Relaxed surfaces of HfTa2N (P4/nmm)

Miller indices refer to the conventional cell with roughly a = 3.3 Å, c = 11.3 Å. A slab's termination, or an adsorbate's site, needn't be the most stable one. Unless it was free, the lattice is the bulk crystal's, which may come from another functional.

A (001) slab with Hf2N2 beyond the crystal's formula (4 Hf, 4 N and 4 Ta atoms), relaxed in r2SCAN:
12
Lattice="3.2846 0 0 0 3.2846 0 0 0 28.4047" pbc="T T F"
N 2.463 2.463 7.456
Hf 0.821 0.821 7.581
N 0.821 0.821 9.601
Hf 2.463 2.463 9.817
Ta 0.821 0.821 11.791
Ta 2.463 2.463 13.384
Ta 0.821 0.821 15.02
Ta 2.463 2.463 16.613
Hf 0.821 0.821 18.588
N 2.463 2.463 18.803
Hf 2.463 2.463 20.824
N 0.821 0.821 20.948

A (001) slab (2 Hf, 2 N and 4 Ta atoms), relaxed in r2SCAN:
8
Lattice="3.2846 0 0 0 3.2846 0 0 0 24.0438" pbc="T T F"
N 0.821 0.821 7.416
Hf 2.463 2.463 7.667
Ta 0.821 0.821 9.616
Ta 2.463 2.463 11.203
Ta 0.821 0.821 12.841
Ta 2.463 2.463 14.428
Hf 0.821 0.821 16.377
N 2.463 2.463 16.628
